Relaxed structures from a DFT study of these cases:
- MoCl5 adsorbed on a full inhibitor layer of bis(dimethylamino)dimethylsilane (bound by SiMe2(NMe2)2 + H* → SiC4H12N* + C2H7N; 1.9 per nm²) on a disordered RuO2 layer on Ru(0001), with 3.8 OH per nm² (a model of ruthenium's native oxide)
- the reaction MoCl5 → MoCl4* + Cl* at a full inhibitor layer of bis(dimethylamino)dimethylsilane (bound by SiMe2(NMe2)2 + H* → SiC4H12N* + C2H7N; 1.9 per nm²) on a disordered RuO2 layer on Ru(0001), with 3.8 OH per nm² (a model of ruthenium's native oxide)
- the reaction O-[C4H12NSi]* + MoCl5 → O-MoCl4* + [C4H12NSi]Cl at a full inhibitor layer of bis(dimethylamino)dimethylsilane (bound by SiMe2(NMe2)2 + H* → SiC4H12N* + C2H7N; 1.9 per nm²) on a disordered RuO2 layer on Ru(0001), with 3.8 OH per nm² (a model of ruthenium's native oxide)
- MoCl5 adsorbed on a full inhibitor layer of bis(dimethylamino)dimethylsilane (bound by SiMe2(NMe2)2 + H* → SiC4H12N* + C2H7N; 1.9 per nm²), less one molecule per cell, on a disordered RuO2 layer on Ru(0001), with 3.8 OH per nm² (a model of ruthenium's native oxide)
- the reaction O-[C4H12NSi]* + MoCl5 → O-MoCl4* + [C4H12NSi]Cl* at a full inhibitor layer of bis(dimethylamino)dimethylsilane (bound by SiMe2(NMe2)2 + H* → SiC4H12N* + C2H7N; 1.9 per nm²), less one molecule per cell, on a disordered RuO2 layer on Ru(0001), with 3.8 OH per nm² (a model of ruthenium's native oxide)

They can include metastable forms and reference structures, such as a clean host or a free molecule. Learned potentials proposed many of the starting structures, and made any amorphous part.

A slab (C8Cl5H28MoN2O35Ru91Si2, net moment 1.9 μB), relaxed in r2SCAN+rVV10 with the first 25 atoms held:
172
Lattice="13.485 0 0 -6.7425 11.6784 0 0 0 27.5" pbc="T T F"
Ru 1.348 0.779 6
Ru 4.045 0.779 6
Ru 6.742 0.779 6
Ru 9.439 0.779 6
Ru 12.136 0.779 6
Ru 0 3.114 6
Ru 2.697 3.114 6
Ru 5.394 3.114 6
Ru 8.091 3.114 6
Ru 10.788 3.114 6
Ru -1.349 5.45 6
Ru 1.348 5.45 6
Ru 4.045 5.45 6
Ru 6.742 5.45 6
Ru 9.439 5.45 6
Ru -2.697 7.786 6
Ru 0 7.786 6
Ru 2.697 7.786 6
Ru 5.394 7.786 6
Ru 8.091 7.786 6
Ru -4.046 10.121 6
Ru -1.349 10.121 6
Ru 1.348 10.121 6
Ru 4.045 10.121 6
Ru 6.742 10.121 6
Ru 10.798 1.542 8.04
Ru 5.383 1.567 8.035
Ru -1.348 3.908 8.038
Ru 1.338 3.893 8.029
Ru 4.032 3.893 8.043
Ru 9.426 3.88 8.01
Ru -2.683 6.224 8.036
Ru -0.031 6.238 8.033
Ru 2.724 6.238 8.049
Ru -1.361 8.56 8.036
Ru 1.358 8.572 8.047
Ru 6.746 8.558 8.034
Ru -5.379 10.915 8.034
Ru -2.71 10.908 8.035
Ru 0.007 10.881 8.044
Ru 0.012 1.543 8.078
Ru 2.677 1.567 8.081
Ru 8.088 1.559 8.065
Ru 6.747 3.883 8.051
Ru 5.396 6.223 8.069
Ru 8.083 6.251 8.053
Ru -4.047 8.549 8.056
Ru 4.074 8.594 8.075
Ru 2.705 10.865 8.075
Ru 5.392 10.915 8.064
Ru 10.727 3.07 10.034
Ru 9.423 5.414 10.046
Ru 1.332 5.533 10.017
Ru 6.67 0.731 10.104
Ru 9.47 0.812 10.143
Ru 5.488 3.062 10.124
Ru -0.055 3.198 10.075
Ru 6.767 5.417 10.103
Ru -2.709 7.731 10.103
Ru -0.036 7.802 10.089
Ru 2.769 7.801 10.112
Ru -3.961 10.074 10.115
Ru -1.308 10.112 10.091
Ru 6.816 10.245 10.062
Ru 12.183 0.842 10.191
Ru 4.036 0.892 10.158
Ru 8.079 3.035 10.197
Ru 2.549 3.153 10.16
Ru -1.331 5.425 10.216
Ru 4.083 5.468 10.165
Ru 5.429 7.718 10.159
Ru 8.133 7.803 10.168
Ru 1.25 10.019 10.171
Ru 1.339 0.828 10.252
Ru 4.241 10.097 10.293
O 2.569 10.779 11.413
O 9.532 2.363 11.563
O -0.692 4.242 11.845
O 1.133 6.137 11.949
O -2.903 9.791 11.867
O 6.593 0.25 11.99
O 9.41 5.078 11.96
O 12.077 1.303 12.135
O 4.059 1.408 12.053
O 2.13 3.504 12.096
O 6.771 5.18 12.091
O 5.588 7.544 12.126
O 2.928 8.024 12.099
Ru 4.029 3.433 12.243
O 8.317 7.652 12.24
O 5.085 10.14 12.184
O 1.378 1.115 12.263
Ru 6.8 2.087 12.336
O 4.062 5.433 12.329
Ru 6.576 11.502 12.326
Ru 6.766 9.029 12.351
Ru -3.866 11.564 12.364
Ru -0.375 7.507 12.629
Ru -3.135 7.947 12.652
Ru -2.239 5.418 12.752
Ru 1.642 9.406 12.781
Ru -0.949 10.254 12.768
O -5.373 10.391 12.884
O 5.588 3.133 13.174
Ru 0.842 4.646 13.16
Ru 8.13 5.853 13.266
Ru 2.56 6.462 13.269
Ru 5.669 6.109 13.438
Ru 9.001 2.734 13.482
O 10.778 3.682 13.563
O -1.582 8.579 13.63
O -0.616 5.856 13.758
O 1.157 7.822 13.826
O -3.495 6.445 13.867
O 0.524 10.473 13.879
O -2.46 11.188 13.869
Ru 11.843 2.073 14.009
O 10.123 1.361 14.146
O 7.465 1.623 14.245
O 12.886 0.387 14.339
H 7.689 0.668 14.272
O 8.146 4.199 14.287
O 0.107 3.178 14.369
O 2.184 5.019 14.488
O 4.179 7.029 14.47
O 7.135 6.728 14.575
Cl 3.184 10.012 14.587
H 5.667 11.323 14.751
Cl 6.316 9.206 14.901
H 6.401 4.222 15.016
O 5.544 4.698 15.041
H 3.578 2.114 15.275
H 5.312 1.931 15.452
H -5.032 11.266 15.48
Si -2.571 11.425 15.534
C 4.353 1.568 15.822
H -4.335 9.693 15.777
H 10.536 4.283 15.857
H 5.558 5.261 15.852
Mo 4.239 8.229 15.932
Si -0.098 3.442 16.003
H -0.52 8.652 16.037
C -4.23 10.753 16.018
N 11.782 2.567 16.083
H -1.181 5.692 16.132
H -2.281 8.709 16.23
N -1.316 10.579 16.346
H 0.786 10.699 16.335
H 9.706 2.801 16.366
H 0.563 5.749 16.366
C 10.616 3.394 16.475
H 6.689 0.564 16.596
H 10.859 0.756 16.632
H 1.407 1.574 16.624
C -0.337 5.173 16.583
C -1.342 9.145 16.571
H 12.631 0.721 16.704
C -0.079 11.175 16.811
C 11.75 1.328 16.891
H 4.263 1.832 16.879
Cl 2.239 7.604 16.865
C 1.184 2.573 16.998
H 2.098 3.17 16.953
H -4.408 10.869 17.091
Cl 5.458 6.736 17.291
H 10.716 3.685 17.524
Cl 4.579 9.896 17.543
H -1.222 8.929 17.64
H -0.465 5.16 17.671
H 0.023 11.036 17.895
H 11.711 1.577 17.955
H 0.887 2.498 18.047

A slab (C8Cl5H28MoN2O35Ru91Si2, net moment 2.4 μB), relaxed in r2SCAN+rVV10 with the first 25 atoms held:
172
Lattice="13.485 0 0 -6.7425 11.6784 0 0 0 27.5" pbc="T T F"
Ru 1.348 0.779 6
Ru 4.045 0.779 6
Ru 6.742 0.779 6
Ru 9.439 0.779 6
Ru 12.136 0.779 6
Ru 0 3.114 6
Ru 2.697 3.114 6
Ru 5.394 3.114 6
Ru 8.091 3.114 6
Ru 10.788 3.114 6
Ru -1.349 5.45 6
Ru 1.348 5.45 6
Ru 4.045 5.45 6
Ru 6.742 5.45 6
Ru 9.439 5.45 6
Ru -2.697 7.786 6
Ru 0 7.786 6
Ru 2.697 7.786 6
Ru 5.394 7.786 6
Ru 8.091 7.786 6
Ru -4.046 10.121 6
Ru -1.349 10.121 6
Ru 1.348 10.121 6
Ru 4.045 10.121 6
Ru 6.742 10.121 6
Ru 5.386 1.56 8.027
Ru 1.342 3.892 8.027
Ru 9.426 3.878 8.017
Ru -2.675 6.225 8.026
Ru -0.025 6.236 8.024
Ru 2.724 6.242 8.042
Ru 8.083 6.255 8.036
Ru -1.358 8.563 8.036
Ru 1.357 8.573 8.042
Ru 6.744 8.559 8.029
Ru -5.377 10.916 8.03
Ru -2.71 10.898 8.032
Ru 0.008 1.539 8.081
Ru 8.101 1.55 8.068
Ru 10.783 1.535 8.078
Ru 2.668 1.568 8.077
Ru -1.358 3.895 8.059
Ru 4.038 3.895 8.053
Ru 6.747 3.873 8.053
Ru 5.395 6.227 8.056
Ru -4.049 8.544 8.051
Ru 4.072 8.594 8.074
Ru 0.005 10.894 8.063
Ru 2.71 10.886 8.098
Ru 5.393 10.912 8.063
Ru 9.435 5.412 10.015
Ru 1.341 5.53 10.01
Ru 6.675 0.747 10.105
Ru 4.035 0.871 10.114
Ru 8.081 3.046 10.133
Ru 5.406 3.08 10.107
Ru 10.727 3.093 10.057
Ru -0.03 3.19 10.083
Ru 6.758 5.404 10.066
Ru 4.078 5.468 10.14
Ru -2.708 7.723 10.093
Ru -0.023 7.798 10.088
Ru 2.772 7.799 10.11
Ru -3.967 10.053 10.109
Ru -1.311 10.127 10.11
Ru 6.827 10.245 10.06
Ru 9.439 0.846 10.22
Ru 12.167 0.851 10.207
Ru 2.604 3.169 10.165
Ru -1.314 5.437 10.203
Ru 5.428 7.709 10.159
Ru 8.139 7.796 10.163
Ru 1.242 10.017 10.174
Ru 1.316 0.827 10.254
Ru 4.249 10.072 10.288
O 2.588 10.754 11.402
O -0.654 4.197 11.828
O -2.887 9.78 11.85
O 9.517 4.943 11.894
O 1.175 6.086 11.945
O 6.503 0.48 11.997
O 4.009 1.311 12
O 9.025 2.072 11.959
O 6.717 5.028 12.021
O 12.054 1.264 12.149
O 2.218 3.465 12.103
O 5.616 7.454 12.111
O 2.974 7.964 12.089
O 8.348 7.597 12.212
O 5.076 10.078 12.189
O 1.343 1.087 12.261
Ru 4.102 3.27 12.338
O 4.082 5.31 12.328
Ru 6.765 8.967 12.332
Ru -3.907 11.511 12.346
Ru 6.551 11.457 12.321
Ru 7.029 2.263 12.61
Ru -0.321 7.487 12.608
Ru -3.106 7.914 12.629
Ru -2.177 5.391 12.708
Ru -0.933 10.33 12.716
Ru 1.68 9.356 12.752
O -5.396 10.339 12.872
Ru 8.162 5.701 13.115
Ru 0.879 4.598 13.152
Ru 2.61 6.397 13.259
O 5.469 2.763 13.426
Ru 5.709 5.995 13.401
O -1.527 8.604 13.549
O -0.563 5.844 13.729
O 8.026 3.807 13.757
O 10.956 3.765 13.762
O -3.481 6.375 13.787
O 1.198 7.785 13.807
O 0.577 10.509 13.785
Ru 9.51 2.466 13.853
O -2.461 11.163 13.868
H 7.824 0.404 14.111
Ru 11.889 2.017 14.083
O 7.803 1.387 14.247
O 13.05 0.38 14.348
O 10.409 0.889 14.32
O 0.15 3.137 14.391
O 2.2 4.98 14.493
O 7.243 6.581 14.466
O 4.24 6.908 14.461
Cl 3.164 9.814 14.641
H 5.866 11.321 14.806
H 6.457 4.073 14.934
Cl 6.345 9.11 14.857
O 5.639 4.602 15.014
H 3.862 2.028 15.548
H -4.996 11.341 15.488
Si -2.532 11.271 15.547
H 5.565 1.66 15.722
H -4.453 9.699 15.729
H 5.734 5.172 15.815
Mo 4.305 8.082 15.94
C 4.567 1.347 16.032
Si -0.067 3.454 16.01
H 10.558 4.183 16.01
H -0.775 8.245 15.984
C -4.247 10.735 16.006
N 11.852 2.496 16.148
H -1.289 5.632 16.054
H -2.525 8.491 16.107
H 9.748 2.61 16.308
H 0.44 5.811 16.322
H 0.736 10.097 16.275
N -1.364 10.243 16.284
H 6.847 0.052 16.532
C 10.632 3.234 16.532
C -0.424 5.181 16.538
C -1.559 8.821 16.49
H 12.821 0.702 16.74
H 1.528 1.684 16.678
H 11.051 0.644 16.76
C -0.062 10.678 16.752
H 2.161 3.32 16.904
Cl 2.369 7.365 16.94
C 11.921 1.266 16.969
C 1.274 2.689 17.014
H 4.478 1.481 17.114
H -4.412 10.829 17.083
Cl 5.645 6.639 17.248
Cl 4.644 9.775 17.531
H 10.618 3.412 17.611
H -0.575 5.189 17.623
H -1.508 8.581 17.561
H 0.023 10.528 17.837
H 11.927 1.526 18.031
H 1.021 2.654 18.076

A slab (C8H28N2O35Ru91Si2, net moment 4 μB), relaxed in r2SCAN+rVV10 with the first 25 atoms held:
166
Lattice="13.485 0 0 -6.7425 11.6784 0 0 0 25" pbc="T T F"
Ru 1.348 0.779 6
Ru 4.045 0.779 6
Ru 6.742 0.779 6
Ru 9.439 0.779 6
Ru 12.136 0.779 6
Ru 0 3.114 6
Ru 2.697 3.114 6
Ru 5.394 3.114 6
Ru 8.091 3.114 6
Ru 10.788 3.114 6
Ru -1.349 5.45 6
Ru 1.348 5.45 6
Ru 4.045 5.45 6
Ru 6.742 5.45 6
Ru 9.439 5.45 6
Ru -2.697 7.786 6
Ru 0 7.786 6
Ru 2.697 7.786 6
Ru 5.394 7.786 6
Ru 8.091 7.786 6
Ru -4.046 10.121 6
Ru -1.349 10.121 6
Ru 1.348 10.121 6
Ru 4.045 10.121 6
Ru 6.742 10.121 6
Ru 5.385 1.56 8.029
Ru 1.341 3.897 8.029
Ru 9.425 3.877 8.022
Ru -2.676 6.224 8.024
Ru -0.024 6.238 8.034
Ru 2.723 6.236 8.044
Ru 8.081 6.246 8.038
Ru -4.046 8.546 8.039
Ru -1.354 8.567 8.043
Ru 1.351 8.568 8.036
Ru 6.743 8.558 8.019
Ru -5.377 10.92 8.032
Ru -2.708 10.894 8.038
Ru 0.01 1.538 8.082
Ru 10.782 1.537 8.08
Ru 2.668 1.563 8.074
Ru 8.101 1.55 8.073
Ru -1.358 3.895 8.058
Ru 4.04 3.897 8.053
Ru 6.747 3.872 8.058
Ru 5.397 6.221 8.057
Ru 4.072 8.594 8.072
Ru -0.004 10.894 8.057
Ru 2.71 10.888 8.106
Ru 5.39 10.918 8.061
Ru 9.434 5.415 10.022
Ru 1.339 5.53 10.026
Ru 6.822 10.249 10.047
Ru 6.675 0.747 10.107
Ru 4.037 0.869 10.116
Ru 8.08 3.044 10.148
Ru 5.398 3.083 10.114
Ru 10.731 3.094 10.059
Ru -0.027 3.185 10.083
Ru 2.607 3.165 10.15
Ru 6.759 5.405 10.088
Ru 4.08 5.465 10.142
Ru -2.702 7.727 10.082
Ru -0.022 7.796 10.099
Ru 2.769 7.798 10.102
Ru 8.156 7.781 10.134
Ru 1.241 10.027 10.139
Ru -3.987 10.061 10.104
Ru -1.309 10.117 10.145
Ru 12.166 0.845 10.204
Ru 9.438 0.853 10.226
Ru -1.316 5.439 10.21
Ru 5.414 7.707 10.151
Ru 1.319 0.822 10.255
Ru 4.245 10.069 10.276
O 2.592 10.742 11.391
O -0.687 4.182 11.806
O -2.77 9.8 11.818
O 9.506 4.986 11.916
O 6.521 0.522 12.017
O 4.026 1.292 12.008
O 8.969 2.087 11.971
O 1.19 6.074 11.962
O 2.239 3.437 12.096
O 6.725 5.119 12.071
O 5.6 7.488 12.091
O 2.988 7.956 12.07
O 12.051 1.233 12.159
O 8.428 7.624 12.162
Ru 6.821 8.964 12.233
O 5.105 10.04 12.222
O 1.358 1.048 12.282
O 4.107 5.279 12.328
Ru 6.556 11.437 12.334
Ru 4.12 3.243 12.356
Ru -3.887 11.49 12.362
Ru 6.998 2.315 12.639
Ru -0.268 7.462 12.642
Ru -3.021 7.936 12.626
Ru 1.682 9.314 12.64
Ru -2.175 5.386 12.72
Ru -0.84 10.353 12.762
O -5.396 10.278 12.894
Ru 0.872 4.544 13.122
Ru 8.197 5.787 13.142
Ru 2.676 6.363 13.304
Ru 5.704 6.11 13.425
O 5.45 2.816 13.524
O -1.456 8.621 13.573
O -0.541 5.805 13.733
O 10.958 3.733 13.771
O 8.042 3.88 13.807
O -3.438 6.423 13.809
O 1.289 7.796 13.831
O 0.749 10.506 13.766
Ru 9.484 2.465 13.871
O -2.451 11.148 13.873
H 7.828 0.445 14.099
Ru 11.857 1.962 14.085
O 10.343 0.844 14.305
O 7.763 1.421 14.278
O 4.202 6.836 14.334
O 12.938 0.225 14.386
O 0.151 3.045 14.371
O 7.201 6.866 14.409
O 2.184 4.942 14.48
H 5.552 11.247 14.689
H 6.592 4.161 14.84
O 5.845 4.751 15.107
H -5.047 11.237 15.448
Si -2.574 11.201 15.542
H 3.781 1.95 15.552
H -4.479 9.591 15.605
H 6.241 5.375 15.734
H 5.477 1.607 15.782
C -4.297 10.614 15.944
Si -0.036 3.345 15.986
H 10.626 4.165 16.032
H -0.822 8.189 15.99
C 4.475 1.278 16.063
H -1.122 5.597 16.053
H -2.565 8.427 16.125
N 11.853 2.436 16.163
H 0.683 10.062 16.232
N -1.417 10.186 16.302
H 9.759 2.636 16.359
H 0.604 5.66 16.376
H 6.788 0.004 16.526
C -1.601 8.763 16.507
C 10.672 3.221 16.567
C -0.305 5.083 16.556
H 12.776 0.616 16.728
H 1.495 1.514 16.666
C -0.108 10.626 16.742
H 11 0.615 16.794
H 2.184 3.122 16.891
C 11.9 1.206 16.983
C 1.272 2.529 16.997
H -4.475 10.649 17.023
H 4.349 1.409 17.141
H 10.688 3.412 17.645
H -0.496 5.072 17.634
H -1.548 8.519 17.578
H 0.008 10.47 17.824
H 11.939 1.468 18.044
H 1.011 2.506 18.058

A slab (C8H28N2O35Ru91Si2, net moment 0.4 μB), relaxed in r2SCAN+rVV10 with the first 25 atoms held:
166
Lattice="13.485 0 0 -6.7425 11.6784 0 0 0 25" pbc="T T F"
Ru 1.348 0.779 6
Ru 4.045 0.779 6
Ru 6.742 0.779 6
Ru 9.439 0.779 6
Ru 12.136 0.779 6
Ru 0 3.114 6
Ru 2.697 3.114 6
Ru 5.394 3.114 6
Ru 8.091 3.114 6
Ru 10.788 3.114 6
Ru -1.349 5.45 6
Ru 1.348 5.45 6
Ru 4.045 5.45 6
Ru 6.742 5.45 6
Ru 9.439 5.45 6
Ru -2.697 7.786 6
Ru 0 7.786 6
Ru 2.697 7.786 6
Ru 5.394 7.786 6
Ru 8.091 7.786 6
Ru -4.046 10.121 6
Ru -1.349 10.121 6
Ru 1.348 10.121 6
Ru 4.045 10.121 6
Ru 6.742 10.121 6
Ru 10.798 1.543 8.043
Ru 5.388 1.564 8.039
Ru -1.349 3.907 8.038
Ru 1.338 3.897 8.03
Ru 4.035 3.893 8.042
Ru 9.426 3.879 8.013
Ru -2.684 6.222 8.035
Ru -0.031 6.238 8.042
Ru 2.72 6.23 8.048
Ru -4.043 8.55 8.042
Ru -1.354 8.566 8.044
Ru 1.35 8.569 8.039
Ru 6.745 8.558 8.023
Ru -5.377 10.92 8.037
Ru -2.706 10.902 8.044
Ru -0.002 10.885 8.044
Ru 0.013 1.542 8.079
Ru 2.678 1.565 8.078
Ru 8.086 1.558 8.072
Ru 6.746 3.882 8.054
Ru 5.399 6.218 8.067
Ru 8.082 6.241 8.051
Ru 4.073 8.596 8.07
Ru 2.703 10.866 8.086
Ru 5.388 10.92 8.061
Ru 10.722 3.071 10.038
Ru 1.328 5.531 10.031
Ru 6.809 10.252 10.047
Ru 6.675 0.733 10.125
Ru 9.474 0.817 10.148
Ru 5.471 3.066 10.127
Ru -0.053 3.195 10.075
Ru 6.768 5.42 10.119
Ru 9.422 5.417 10.054
Ru -2.701 7.737 10.089
Ru 5.415 7.714 10.147
Ru -0.032 7.797 10.101
Ru 2.763 7.798 10.094
Ru 8.15 7.789 10.133
Ru 1.248 10.024 10.142
Ru -3.99 10.083 10.105
Ru -1.309 10.099 10.134
Ru 12.182 0.836 10.187
Ru 4.041 0.889 10.16
Ru 8.076 3.039 10.208
Ru 2.56 3.151 10.159
Ru -1.334 5.427 10.223
Ru 4.084 5.464 10.157
Ru 1.34 0.82 10.255
Ru 4.234 10.094 10.282
O 2.575 10.748 11.414
O 9.522 2.378 11.574
O -0.724 4.222 11.823
O -2.737 9.817 11.821
O 6.638 0.279 12.028
O 9.416 5.108 11.985
O 1.148 6.11 11.966
O 12.076 1.277 12.147
O 4.073 1.376 12.063
O 2.143 3.472 12.092
O 6.777 5.26 12.129
O 5.57 7.57 12.093
O 2.945 7.99 12.064
O 8.406 7.689 12.172
Ru 6.819 9.019 12.245
O 5.105 10.099 12.218
O 1.388 1.068 12.286
Ru 4.039 3.388 12.273
O 4.087 5.391 12.317
Ru 6.576 11.481 12.344
Ru 6.789 2.123 12.371
Ru -3.85 11.524 12.364
Ru -3.042 7.979 12.645
Ru -0.311 7.478 12.668
Ru 1.663 9.337 12.68
Ru -2.232 5.421 12.767
Ru -0.825 10.267 12.828
O -5.374 10.327 12.898
Ru 0.827 4.577 13.13
O 5.593 3.188 13.241
Ru 8.165 5.947 13.265
Ru 2.632 6.409 13.314
Ru 5.665 6.213 13.447
Ru 8.985 2.778 13.491
O 10.79 3.665 13.571
O -1.5 8.59 13.659
O -0.588 5.817 13.769
O -3.451 6.506 13.88
O 1.256 7.803 13.859
O 0.736 10.448 13.876
O -2.446 11.161 13.862
Ru 11.804 2.011 13.996
O 10.063 1.34 14.122
H 7.722 0.733 14.295
O 7.453 1.676 14.285
O 8.164 4.303 14.307
O 4.142 6.927 14.334
O 12.715 0.182 14.356
O 0.114 3.077 14.357
O 2.173 4.964 14.469
O 7.105 7.043 14.466
H 5.271 11.214 14.524
H 6.589 4.385 14.983
O 5.725 4.857 15.131
H 3.456 2.055 15.254
H 5.197 1.94 15.42
H -5.059 11.135 15.45
Si -2.595 11.39 15.513
H -4.293 9.584 15.706
C 4.255 1.543 15.801
H 10.596 4.267 15.871
H 5.896 5.481 15.85
Si -0.086 3.326 15.981
C -4.238 10.642 15.978
N 11.765 2.501 16.086
H -1.033 5.639 16.121
H -0.444 8.705 16.073
H -2.2 8.692 16.243
H 0.77 10.831 16.324
H 9.698 2.822 16.356
H 0.701 5.585 16.41
N -1.323 10.604 16.353
C 10.634 3.37 16.483
H 6.603 0.647 16.596
H 1.345 1.402 16.635
C -0.241 5.063 16.595
C -1.288 9.174 16.595
H 12.545 0.619 16.67
H 10.772 0.741 16.67
C -0.115 11.258 16.812
C 11.703 1.267 16.897
H 4.164 1.81 16.856
C 1.14 2.405 17.007
H 2.076 2.967 16.995
H -4.419 10.724 17.053
H 10.736 3.647 17.536
H -0.411 5.038 17.676
H -1.18 8.971 17.669
H 0.003 11.127 17.897
H 11.714 1.519 17.962
H 0.806 2.333 18.046
